Relaxed structures: P63mc BeO(11-20) on R-3m RbNdS2(10-14)

2 cells of BeO(11-20) on 1 of RbNdS2(10-14), with [0001] along [1-210]; the film is strained by −2.9% and −3.9% in the plane and +1.9% along its normal. The learned potential PET-MAD placed the film on the substrate, for up to three pairs of terminations. DFT then relaxed up to 6 Å on each side of the interface, with the rest of the substrate held and the rest of the film rigid, and the same atoms of each slab alone.

The interface (48 Be, 6 Nd, 48 O, 6 Rb and 12 S atoms), relaxed in r2SCAN+rVV10:
120
Lattice="4.1958 0 0 0 9.0447 0 0 0 48" pbc="T T F"
S 0.003 1.717 7.373
Rb 2.103 8.158 7.384
Nd 2.098 3.547 7.684
S 0.001 5.561 7.734
S 2.098 3.72 10.488
Rb 0.002 1.155 10.636
Nd 4.195 5.734 10.616
S 2.097 7.674 10.812
S 0 5.791 13.555
Rb 2.098 3.205 13.761
Nd 2.098 7.728 13.761
S 0 0.62 13.966
S 2.098 7.737 16.623
Nd 0 0.629 16.829
Rb 0 5.152 16.829
S 2.098 2.567 17.035
S 0.003 0.66 19.691
Nd 2.102 2.584 19.918
Rb 2.101 7.13 19.927
S 0.002 4.556 20.145
S 2.111 2.603 22.739
Rb 0.042 0.036 22.913
Nd 4.181 4.578 22.932
S 2.144 6.465 23.184
Be 1.906 5.899 25.387
O 2.475 4.402 25.549
O 0.348 5.911 25.532
O 2.459 9.018 25.531
O 0.351 1.495 25.571
Be 1.864 1.387 25.669
Be 3.924 0.133 25.824
Be 3.908 4.611 25.921
O 2.438 6.697 26.827
Be 4.043 6.727 26.832
Be 1.952 8.215 26.834
O 2.44 2.186 26.926
Be 4.042 2.216 26.911
Be 1.948 3.714 26.888
O 0.346 8.252 26.907
O 0.353 3.72 26.991
Be 1.949 5.987 28.236
Be 1.945 1.44 28.296
O 0.34 1.459 28.295
O 2.445 4.451 28.289
Be 4.046 4.477 28.343
O 0.34 6.006 28.267
O 2.441 8.951 28.271
Be 4.043 8.972 28.31
O 2.44 6.701 29.64
Be 4.044 6.721 29.643
Be 1.95 8.229 29.646
O 2.441 2.182 29.655
Be 4.044 2.196 29.657
O 0.346 3.729 29.673
Be 1.95 3.717 29.653
O 0.344 8.25 29.661
O 0.343 1.471 31.024
Be 1.947 1.452 31.024
O 2.442 4.443 31.024
Be 4.045 4.462 31.023
O 0.343 5.993 31.024
Be 1.947 5.974 31.024
O 2.442 8.966 31.024
Be 4.045 8.985 31.023
O 2.442 2.182 32.394
Be 4.045 2.201 32.393
O 0.343 3.732 32.393
Be 1.947 3.713 32.394
O 2.442 6.704 32.394
Be 4.045 6.723 32.393
Be 1.947 8.235 32.394
O 0.343 8.254 32.393
O 0.343 1.471 33.763
Be 1.947 1.452 33.763
O 2.442 4.443 33.763
Be 4.045 4.462 33.763
O 0.343 5.993 33.763
Be 1.947 5.974 33.763
O 2.442 8.966 33.763
Be 4.045 8.985 33.763
O 2.442 2.182 35.133
Be 4.045 2.201 35.133
O 0.343 3.732 35.133
Be 1.947 3.713 35.133
O 2.442 6.704 35.133
Be 4.045 6.723 35.133
Be 1.947 8.235 35.133
O 0.343 8.254 35.133
O 0.343 1.471 36.503
Be 1.947 1.452 36.503
O 2.442 4.443 36.503
Be 4.045 4.462 36.502
O 0.343 5.993 36.503
Be 1.947 5.974 36.503
O 2.442 8.966 36.503
Be 4.045 8.985 36.502
O 2.441 2.178 37.869
Be 4.04 2.208 37.85
O 0.343 3.736 37.869
Be 1.942 3.707 37.85
O 2.441 6.7 37.869
Be 4.04 6.73 37.85
Be 1.942 8.229 37.85
O 0.343 8.259 37.869
O 0.346 1.478 39.232
O 2.444 4.436 39.232
O 0.346 6 39.232
O 2.444 8.959 39.232
Be 1.947 1.435 39.27
Be 4.046 4.48 39.269
Be 1.947 5.958 39.27
Be 4.046 9.002 39.269
Be 3.945 2.352 40.408
Be 1.848 3.565 40.41
Be 3.945 6.875 40.408
Be 1.848 8.088 40.41
O 2.458 2.178 40.597
O 0.36 3.739 40.599
O 2.458 6.7 40.597
O 0.36 8.262 40.599

The strained slab of P63mc BeO(11-20) alone (48 Be and 48 O atoms), relaxed in r2SCAN+rVV10:
96
Lattice="4.1958 0 0 0 9.0447 0 0 0 28.8" pbc="T T F"
O 0.363 1.499 6.867
O 2.461 4.467 6.867
O 0.363 6.021 6.867
O 2.461 8.99 6.867
Be 3.949 0.112 7.047
Be 1.851 1.333 7.047
Be 3.949 4.634 7.047
Be 1.851 5.855 7.047
O 2.445 2.201 8.233
Be 4.051 2.242 8.191
Be 1.953 3.725 8.191
O 0.347 3.765 8.233
O 2.445 6.724 8.233
Be 4.051 6.764 8.191
Be 1.953 8.247 8.191
O 0.347 8.287 8.233
O 0.345 1.502 9.603
Be 1.949 1.474 9.619
O 2.443 4.464 9.603
Be 4.047 4.492 9.619
O 0.345 6.025 9.603
Be 1.949 5.997 9.619
O 2.443 8.986 9.603
Be 4.046 9.014 9.619
O 2.444 2.208 10.976
Be 4.048 2.227 10.971
Be 1.95 3.739 10.971
O 0.346 3.758 10.976
O 2.444 6.73 10.976
Be 4.048 6.75 10.971
O 0.346 8.281 10.976
Be 1.95 8.261 10.971
O 0.346 1.497 12.342
Be 1.95 1.478 12.342
O 2.444 4.469 12.342
Be 4.048 4.488 12.342
O 0.346 6.019 12.342
Be 1.95 6 12.342
O 2.444 8.992 12.342
Be 4.048 9.011 12.342
O 2.444 2.208 13.712
Be 4.048 2.227 13.711
Be 1.95 3.739 13.712
O 0.346 3.758 13.712
O 2.444 6.73 13.712
Be 4.048 6.749 13.711
O 0.346 8.28 13.712
Be 1.95 8.261 13.712
O 0.346 1.497 15.082
Be 1.95 1.478 15.082
O 2.444 4.469 15.082
Be 4.048 4.488 15.081
O 0.346 6.019 15.082
Be 1.95 6 15.082
O 2.444 8.992 15.082
Be 4.048 9.011 15.081
O 2.444 2.208 16.451
Be 4.048 2.227 16.451
Be 1.95 3.739 16.451
O 0.346 3.758 16.451
O 2.444 6.73 16.451
Be 4.048 6.749 16.451
O 0.346 8.28 16.451
Be 1.95 8.261 16.451
O 0.346 1.497 17.821
Be 1.95 1.478 17.821
O 2.444 4.469 17.821
Be 4.048 4.488 17.821
O 0.346 6.019 17.821
Be 1.95 6 17.821
O 2.444 8.992 17.821
Be 4.048 9.011 17.821
O 2.443 2.204 19.188
Be 4.043 2.234 19.169
Be 1.945 3.733 19.169
O 0.345 3.763 19.187
O 2.443 6.726 19.188
Be 4.043 6.756 19.169
O 0.345 8.285 19.187
Be 1.945 8.255 19.169
O 2.446 4.463 20.55
O 2.446 8.985 20.55
O 0.348 1.504 20.55
Be 1.95 1.461 20.588
Be 4.048 4.506 20.587
O 0.348 6.026 20.55
Be 1.95 5.984 20.588
Be 4.048 9.028 20.587
Be 3.948 2.378 21.726
Be 1.851 3.591 21.728
Be 3.948 6.901 21.726
Be 1.851 8.114 21.728
O 2.461 2.204 21.916
O 0.363 3.765 21.917
O 2.461 6.726 21.916
O 0.363 8.288 21.917
